Relaxed structures: amorphous Si53Al19Y18Zr10 oxynitride with 18% N

A learned potential made each cell by melting and quenching, and DFT then relaxed it at 0 K.

A cell of the glass, with its volume free (Al7N11O51Si20Y6Zr4), relaxed in r2SCAN+rVV10:
99
Lattice="10.8414 0 0 0 10.8414 0 0 0 10.8414" pbc="T T T"
Al 8.489 2.406 0.051
O 4.946 10.732 0.333
O 7.427 3.85 0.394
N 5.177 5.283 0.395
O 7.273 1.194 0.46
O 0.84 3.227 0.549
Si 1.248 6.441 0.576
N 3.873 7.995 0.719
O 8.84 7.455 0.811
Si 5.872 3.816 0.858
O 10.695 5.686 0.896
Si 8.085 8.903 0.9
O 1.024 7.955 1.058
O 2.542 5.648 1.151
Al 9.877 0.58 1.275
Si 4.132 6.287 1.259
Al 5.137 9.293 1.314
O 6.657 8.607 1.576
Y 2.087 9.632 1.736
O 9.265 2.19 1.88
N 8.879 10.025 1.857
N 2.845 2.882 2.217
Zr 1.106 3.884 2.31
O 0.478 0.354 2.384
O 5.565 3.307 2.393
Y 9.737 6.586 2.767
O 4.293 9.584 2.844
N 4.425 6.484 2.889
O 9.391 4.512 3.076
Si 4.201 2.854 3.204
Si 9.168 2.969 3.349
O 0.941 5.812 3.446
Si 8.429 9.841 3.494
Al 3.905 8 3.783
Si 0.066 0.735 3.926
O 2.234 8.694 3.882
N 8.929 8.341 4.01
O 4.297 1.514 4.123
N 10.768 2.445 4.132
N 7.025 10.525 4.212
O 9.37 0.256 4.257
O 7.948 2.549 4.286
Si 4.505 5.546 4.282
O 4.089 3.999 4.415
Zr 5.1 10.514 4.66
O 0.824 10.582 4.9
O 5.913 5.872 5.018
Al 7.924 1.044 5.116
O 3.29 6.396 5.091
N 4.878 8.437 5.314
Si 1.965 9.519 5.298
Zr 1.124 6.116 5.408
O 10.06 6.65 5.622
Si 9.044 7.962 5.647
O 1.169 4.186 5.755
O 3.134 10.549 5.752
Si 0.131 2.955 5.89
Si 6.002 7.262 5.896
O 7.552 7.539 6.201
N 1.73 8.293 6.444
O 5.409 0.691 6.508
Y 3.203 1.697 6.595
Al 3.444 7.353 6.65
O 9.725 9.086 6.614
O 1.003 1.778 6.651
N 9.588 3.072 6.784
O 7.96 0.829 6.903
O 2.341 6.012 7.344
O 5.121 6.865 7.263
Si 6.556 0.311 7.586
Al 0.318 8.808 7.596
O 7.126 4.363 7.8
O 6.812 9.555 7.807
Si 8.661 3.875 7.958
Y 9.967 1.187 8.196
O 0.84 10.352 8.38
O 9.536 5.09 8.63
O 3.003 1.039 8.662
Si 2.478 5.534 8.87
O 6.093 0.956 8.975
Y 5.988 5.646 9.026
O 7.705 7.118 9.035
O 10.503 7.981 8.957
O 8.658 2.708 9.135
O 2.877 4.014 9.093
Si 7.063 8.611 9.088
O 3.084 9.155 9.09
Si 2.226 10.569 9.226
O 3.716 6.559 9.326
O 5.562 8.245 9.601
O 1.267 6.157 9.788
Zr 9.655 6.569 9.868
Si 3.986 8.072 9.884
O 7.883 9.45 10.194
O 9.865 1.077 10.47
Si 5.878 1.082 10.585
Y 2.697 2.442 10.715
O 2.006 0.09 10.798
O 5.085 2.549 10.801

A cell of the glass, with its volume free (Al7N12O51Si20Y7Zr4), relaxed in r2SCAN+rVV10:
101
Lattice="10.8055 0 0 0 10.8055 0 0 0 10.8055" pbc="T T T"
Si 3.677 6.114 0.404
Al 0.826 7.702 0.386
Si 2.803 9.872 0.49
N 1.933 0.442 1.018
O 9.717 0.732 1.033
Si 2.844 1.94 1.027
O 7.792 9.542 1.002
O 1.819 3.214 1.177
Y 5.737 8.973 1.212
O 10.575 9.255 1.155
O 7.075 2.925 1.63
Si 9.16 10.056 1.56
Y 9.482 2.987 1.655
O 10.287 5.076 1.737
O 3.212 8.854 1.739
O 3.812 6.366 2.021
O 1.288 7.153 2.08
O 3.441 2.136 2.558
Si 2.862 7.511 2.646
Zr 0.675 0.185 2.766
Si 0.471 5.776 2.792
O 5.119 10.507 2.998
O 0.442 2.068 3.078
O 6.106 8.177 3.148
Al 1.95 3.145 3.247
Si 6.907 3.153 3.233
O 9.408 10.346 3.17
O 1.647 4.855 3.332
O 6.694 4.797 3.46
O 8.511 2.899 3.676
O 2.547 0.038 3.773
Al 4.395 1.165 3.774
O 10.568 6.672 3.935
N 5.78 2.31 4.077
Si 5.842 9.456 4.081
N 2.885 7.919 4.234
O 0.717 9.309 4.261
Si 2.35 9.482 4.623
O 7.088 10.238 4.713
Al 8.759 10.082 4.819
O 2.382 2.616 4.902
Si 0.014 7.906 4.932
Si 6.787 5.208 5.012
O 8.112 6.067 5.291
O 4.843 9.18 5.34
N 9.344 8.489 5.43
O 5.372 5.782 5.633
O 4.397 0.98 5.687
Y 9.051 2.912 5.827
O 0.047 4.182 5.78
O 9.529 0.493 5.878
Al 5.823 2.353 5.892
O 7.022 3.87 5.933
Si 8.445 7.339 6.24
O 0.99 7.514 6.172
O 2.593 9.731 6.21
Zr 3.447 7.543 6.297
O 6.978 7.92 6.564
Zr 2.619 2.003 6.671
O 3.165 5.613 6.684
Al 4.282 10.29 6.7
O 4.559 3.332 6.839
O 7.085 1.566 6.879
Si 4.612 4.955 6.865
O 0.823 1.092 7.27
Si 0.387 4.327 7.333
Si 10.218 0.306 7.35
O 9.271 6.892 7.575
O 1.785 3.491 7.783
N 4.767 8.829 7.817
Si 6.446 8.659 7.886
N 9.695 3.781 8.006
O 3.811 0.651 8.084
O 2.547 7.707 8.142
O 10.567 9.689 8.09
O 7.303 10.009 8.075
O 5.31 5.534 8.228
Zr 0.529 7.695 8.219
Si 7.349 0.821 8.307
O 0.657 5.59 8.362
N 9.121 1.07 8.575
O 6.888 7.617 9.091
Si 9.629 2.625 9.208
Al 3.642 8.545 9.304
N 6.198 1.309 9.445
Y 9.016 5.629 9.387
Si 5.858 6.403 9.512
Si 4.553 0.82 9.588
O 0.259 2.348 9.966
Y 2.037 4.046 9.956
Y 0.252 0.067 10.13
O 10.379 7.228 10.067
O 6.891 5.382 10.231
N 1.829 8.975 10.23
O 8.647 3.313 10.331
N 3.786 2.088 10.45
N 4.648 7.256 10.383
N 4.259 10.12 10.442
Y 6.034 3.295 10.618
O 2.101 6.198 10.744
O 4.163 4.655 10.751

A cell of the glass, with its volume free (Al8N11O52Si20Y7Zr3), relaxed in r2SCAN+rVV10:
101
Lattice="11.2994 0 0 0 11.2994 0 0 0 11.2994" pbc="T T T"
Si 2.288 9.266 0.075
Y 2.508 1.458 0.181
Si 7.535 7.215 0.235
O 3.154 10.698 0.194
Si 10.408 1.739 0.361
O 8.994 0.934 0.571
N 0.7 9.34 0.559
Si 4.404 4.221 0.731
Y 5.122 9.793 0.741
O 6.458 0.288 0.767
N 0.424 0.876 0.924
O 3.345 8.24 0.887
O 10.126 3.234 1.056
Zr 7.635 3.598 1.084
N 5.972 4.455 1.144
O 1.467 6.149 1.087
O 7.117 8.55 1.127
O 8.093 6.133 1.363
Al 3.152 6.586 1.641
Si 0.327 10.614 1.637
Zr 0.019 4.681 1.874
O 3.394 4.542 1.997
O 10.137 10.399 2.258
O 3.006 1.931 2.417
O 7.327 2.164 2.515
O 4.817 11.008 2.481
Al 6.402 0.621 2.731
O 10.338 6.194 2.721
Si 7.189 8.854 2.803
O 8.734 4.258 2.91
Si 8.76 5.915 2.898
O 1.338 10.568 2.943
N 7.456 10.484 3.123
Al 2.732 3.475 3.202
O 1.059 3.926 3.26
O 3.583 6.851 3.265
O 5.827 8.166 3.263
O 8.713 8.418 3.254
Al 3.882 0.8 3.416
Si 9.087 10.069 3.405
Al 8.046 2.968 3.958
O 7.899 6.279 4.185
N 5.396 1.471 4.346
Si 4.686 7.46 4.253
Si 1.406 10.88 4.541
O 9.234 1.907 4.582
O 2.932 0.178 4.728
O 3.673 3.554 4.725
N 6.774 3.925 4.914
O 9.567 10.53 4.863
O 0.328 0.738 4.953
Si 5.388 2.998 5.143
O 5.444 6.286 5.079
O 4.082 8.569 5.217
Si 10.037 0.738 5.339
Si 6.905 5.605 5.333
O 1.359 9.577 5.469
Al 2.779 8.981 6.276
Y 4.519 0.556 6.377
Si 3.224 3.418 6.405
O 2.468 1.98 6.698
O 7.525 6.042 6.744
N 4.838 2.927 6.797
O 2.376 4.669 6.831
O 9.74 0.842 6.915
O 2.234 7.664 7.322
Y 0.654 5.922 7.436
O 3.586 10.14 7.358
O 7.177 9.366 7.945
O 6.062 0.592 7.966
O 10.377 7.26 8.081
Y 8.284 7.532 8.076
Al 2.057 1.398 8.275
O 0.877 0.184 8.403
O 11.098 4.314 8.497
Zr 10.28 0.327 8.73
Si 6.608 10.588 8.772
O 4.238 7.072 8.949
Si 2.683 7.592 8.891
O 3.538 0.874 9.127
Y 5.363 2.604 9.136
Al 3.655 10.379 9.109
O 5.544 4.723 9.319
O 9.963 9.802 9.25
O 1.756 2.664 9.435
Si 0.274 3.334 9.632
N 1.525 6.515 9.558
N 2.497 9.058 9.687
O 5.338 10.116 9.76
O 7.778 11.251 9.755
N 10.486 2.101 9.999
Si 4.951 6.041 9.97
Y 10.891 8.19 10.08
O 8.685 7.41 10.431
O 7.16 2.388 10.664
O 6.132 6.896 10.763
Si 1.914 5.585 10.866
O 0.857 4.271 11.016
Si 7.594 0.857 11.09
O 4.133 2.893 11.129
N 3.681 5.594 11.136

A cell of the glass, with its volume free (Al6N11O51Si20Y7Zr4), relaxed in r2SCAN+rVV10:
99
Lattice="10.8551 0 0 0 10.8551 0 0 0 10.8551" pbc="T T T"
Si 0.442 1.696 0.114
Zr 5.389 2.974 0.139
Y 1.724 9.875 0.091
O 7.371 3.012 0.194
O 9.843 2.423 0.415
O 2.639 5.269 0.42
Si 4.249 5.46 0.617
O 6.3 0.132 0.729
O 10.036 8.026 0.74
O 7.787 6.548 0.819
O 4.441 7.049 0.904
O 3.741 10.025 1.008
O 0.981 0.657 1.185
O 1.835 8.238 1.517
Si 4.959 0.065 1.652
N 4.883 4.351 1.735
O 4.618 1.682 1.766
Al 0.284 7.518 2.003
O 8.802 4.411 2.084
Zr 3.783 8.239 2.293
O 0.471 5.853 2.591
Y 6.91 5.416 2.658
Al 4.425 3.04 3.033
N 5.162 9.911 3.044
O 7.44 0.483 3.237
O 2.605 3.543 3.338
Al 9.937 5 3.26
O 5.205 7.07 3.388
O 7.778 8.699 3.47
N 10.594 8.322 3.613
O 6.258 3.261 3.684
Si 6.776 9.961 3.701
O 8.799 6.295 3.751
Al 7.544 2.039 3.983
O 2.44 7.637 4.016
O 9.149 2.613 4.116
Si 9.022 7.859 4.16
Y 1.967 5.411 4.393
Si 1.141 8.532 4.531
N 3.961 1.816 4.577
O 1.842 10.028 4.555
N 0.906 1.828 4.724
Si 2.433 2.55 4.661
O 10.776 4.367 4.728
O 4.253 5.036 4.756
Si 5.138 6.375 4.842
Si 10.396 2.77 5.128
O 6.644 5.842 5.167
Y 4.056 10.535 5.188
O 6.347 10.032 5.32
Al 0.763 0.24 5.481
O 6.976 1.692 5.622
O 9.992 10.49 5.791
Y 5.402 3.223 5.919
N 8.81 7.886 5.879
O 2.426 3.575 5.98
O 4.688 7.427 5.97
O 0.588 8.35 6.099
Si 6.634 0.357 6.478
Si 9.931 8.98 6.461
N 2.185 6.305 6.682
N 9.952 2.404 6.771
Zr 7.883 6.147 6.78
O 7.598 4.027 6.855
O 3.149 9.01 6.943
Si 3.432 7.364 7.03
N 5.064 0.679 7.075
O 1.34 0.045 7.151
Al 2.736 4.668 7.282
O 7.867 10.831 7.368
Si 9.066 3.632 7.481
O 4.525 4.58 7.525
O 9.69 5.187 7.462
Zr 9.717 0.466 8.036
O 9.942 9.271 8.045
Si 2.165 9.796 7.992
O 6.551 6.268 8.18
Y 0.349 6.66 8.498
O 4.074 6.971 8.501
Si 5.104 5.688 8.631
Si 4.7 0.401 8.7
O 1.888 4.61 8.78
O 1.481 8.695 8.969
O 3.178 10.623 9.001
O 8.887 3.208 9.084
O 5.79 10.176 9.253
O 9.102 6.857 9.471
O 0.253 0.836 9.579
O 4.729 1.772 9.57
N 8.283 0.607 9.797
N 5.085 4.891 10.099
Si 8.532 2.117 10.337
Si 7.058 10.383 10.254
Si 1.579 4.484 10.363
O 0.207 5.347 10.404
O 7.699 8.948 10.557
O 1.479 2.942 10.803
Y 8.997 4.873 10.848
Si 8.636 7.681 10.819

A cell of the glass, with its volume free (Al7N11O49Si19Y6Zr4), relaxed in r2SCAN+rVV10:
96
Lattice="10.6046 0 0 0 10.6046 0 0 0 10.6046" pbc="T T T"
Zr 2.42 5.178 0.091
O 3.716 3.402 0.194
O 7.173 8.97 0.165
N 9.332 2.727 0.366
O 3.801 0.612 0.452
Si 1.389 8.045 1.01
O 1.226 1.446 1.094
Zr 10.051 0.755 1.232
O 8.393 6.372 1.18
O 10.559 7.237 1.187
Si 7.113 5.228 1.268
O 1.042 9.56 1.302
O 6.77 0.643 1.367
Si 7.241 9.677 1.646
O 5.933 6.261 1.746
Si 3.773 3.403 1.915
Si 9.39 3.454 1.95
O 10.453 4.734 1.944
O 2.927 4.825 1.973
O 2.515 7.555 2.067
N 8.908 9.612 2.125
Y 2.754 0.183 2.179
O 5.38 3.474 2.18
Si 9.74 6.184 2.18
N 7.86 4.124 2.27
N 6.073 8.972 2.739
Zr 6.904 2.256 2.777
N 3.165 2.203 2.947
N 9.383 2.084 2.968
Si 5.867 7.306 3.012
Si 2.985 7.757 3.6
O 7.671 0.511 3.842
N 9.694 6.656 3.774
O 4.415 6.968 3.803
Si 8.885 9.969 3.784
O 3.188 9.314 3.989
O 6.851 6.639 4.172
N 5.477 1.298 4.341
Al 6.239 10.067 4.309
Si 3.86 2.163 4.482
O 1.83 7.179 4.563
O 6.985 3.378 4.72
O 7.944 8.956 4.656
N 10.141 10.564 4.78
Al 9.363 1.77 4.89
Si 0.317 6.779 4.938
O 4.149 3.702 4.965
Al 8.338 7.27 5.016
Y 5.667 5.027 5.221
Si 6.451 2.078 5.56
O 9.857 3.219 5.713
N 3.208 1.306 5.806
O 10.018 7.954 5.796
O 0.493 5.518 5.907
O 5.586 9.379 5.855
O 7.872 1.417 6.111
Si 10.435 9.566 6.135
Y 3.309 9.724 6.289
O 8.555 5.65 6.355
Si 9.927 4.575 6.542
O 7.448 7.722 6.74
O 1.29 9.181 6.702
N 5.688 2.317 7.041
Si 4.037 1.775 7.204
Si 6.404 8.942 7.204
O 6.219 5.371 7.414
O 9.739 10.28 7.428
Si 7.567 6.263 7.589
Al 7.224 1.468 7.894
O 3.017 7.928 7.973
O 6.914 10.246 8.013
O 4.001 0.392 8.142
O 10.089 4.52 8.115
O 3.393 2.931 8.161
O 5.482 8.061 8.191
O 8.452 2.576 8.557
Al 1.419 8.374 8.59
Si 10.498 0.1 8.813
O 0.332 1.661 8.778
Y 5.165 3.962 8.947
O 10.327 7.994 8.91
O 7.993 6.66 9.066
Si 4.164 7.561 9.103
O 1.367 10.071 9.132
Al 10.194 3.197 9.258
O 4.053 5.926 9.436
O 6.302 1.907 9.561
Y 2.403 1.702 9.792
O 1.178 3.892 9.993
O 9.474 10.349 10.049
Y 5.395 10.37 9.983
Al 7.696 2.835 10.132
O 1.846 7.335 10.214
Zr 8.958 7.995 10.263
O 6.86 4.449 10.437
O 4.26 8.516 10.362

A cell of the glass, with its volume free (Al8N11O52Si20Y7Zr3), relaxed in r2SCAN+rVV10:
101
Lattice="11.127 0 0 0 11.127 0 0 0 11.127" pbc="T T T"
Al 0.222 0.271 0.024
Y 5.59 1.329 0.637
O 0.071 2.134 0.723
Y 3.544 4.395 0.694
N 5.71 8.216 0.889
O 10.69 4.737 1.118
O 7.764 1.675 1.171
O 3.589 6.459 1.25
O 9.667 8.528 1.223
O 2.947 9.062 1.238
Si 4.114 8.033 1.487
O 5.426 3.55 1.761
Y 0.862 8.905 1.841
O 0.252 0.022 1.898
O 6.559 5.838 1.955
Si 0.261 1.622 2.278
Si 0.421 5.222 2.34
O 0.904 6.759 2.305
Si 6.259 7.396 2.324
O 8.11 10.272 2.352
O 1.987 4.465 2.488
Si 8.802 8.83 2.528
O 5.762 0.742 2.705
Si 6.484 4.405 2.709
O 7.999 3.732 2.884
Zr 7.997 0.948 3.029
O 9.948 2.149 2.996
O 7.64 7.845 3.033
O 1.545 2.002 3.124
N 4.781 7.779 3.19
Y 2.81 6.415 3.493
Si 9.444 3.637 3.671
N 10.635 4.824 3.712
O 9.962 8.825 3.692
O 2.186 8.581 3.903
Al 2.452 3.171 4.106
Si 5.302 1.063 4.25
O 6.032 4.665 4.233
O 9.372 0.105 4.583
N 4.201 2.353 4.599
O 6.903 1.404 4.771
O 3.274 4.751 4.754
Zr 4.339 8.994 5.046
Si 9.927 9.76 5.023
N 4.672 10.921 5.148
Al 4.789 3.996 5.192
O 9.318 3.366 5.261
O 1.017 6.717 5.319
Si 1.484 8.294 5.376
O 1.319 3.237 5.547
N 0.367 9.589 5.669
Zr 0.01 4.818 5.768
O 8.948 9.258 6.192
O 2.796 8.519 6.305
O 1.891 0.71 6.377
Y 8.641 1.314 6.386
O 5.58 8.491 6.506
Y 3.887 1.343 6.695
Si 0.781 10.756 6.826
Al 0.871 2.226 7
O 4.958 3.746 7.003
O 10.745 0.779 7.078
O 10.185 6.032 7.267
O 10.718 3.415 7.411
O 7.746 2.9 7.475
O 5.685 6.174 7.577
O 1.454 5.29 7.833
Si 6.094 7.737 7.817
Si 8.503 9.27 7.761
O 7.718 7.841 7.895
N 7.7 10.732 7.99
O 5.487 1.158 8.179
N 2.396 2.608 8.213
Si 5.101 4.856 8.23
O 1.215 10.049 8.199
Y 9.027 4.362 8.398
Al 6.418 2.633 8.5
Si 0.175 6.15 8.465
Si 2.261 4.236 8.772
O 0.791 7.569 8.828
O 9.847 9.159 8.76
Si 6.547 0.156 9.063
O 3.71 4.99 9.074
Si 0.37 9.093 9.18
O 6.146 4.174 9.269
O 5.555 8.157 9.282
O 10.65 5.325 9.678
O 7.148 1.624 9.82
Si 2.38 2.171 9.952
O 9.478 3.079 10.139
O 1.583 0.838 10.209
N 1.698 3.782 10.348
N 5.806 10.594 10.395
O 7.854 8.865 10.487
Si 6.248 8.96 10.574
O 9.56 0.182 10.752
Al 8.671 1.685 10.807
O 3.817 2.288 10.764
Al 10.982 3.807 10.841
N 0.281 9.532 10.766
Al 9.455 9.459 10.791
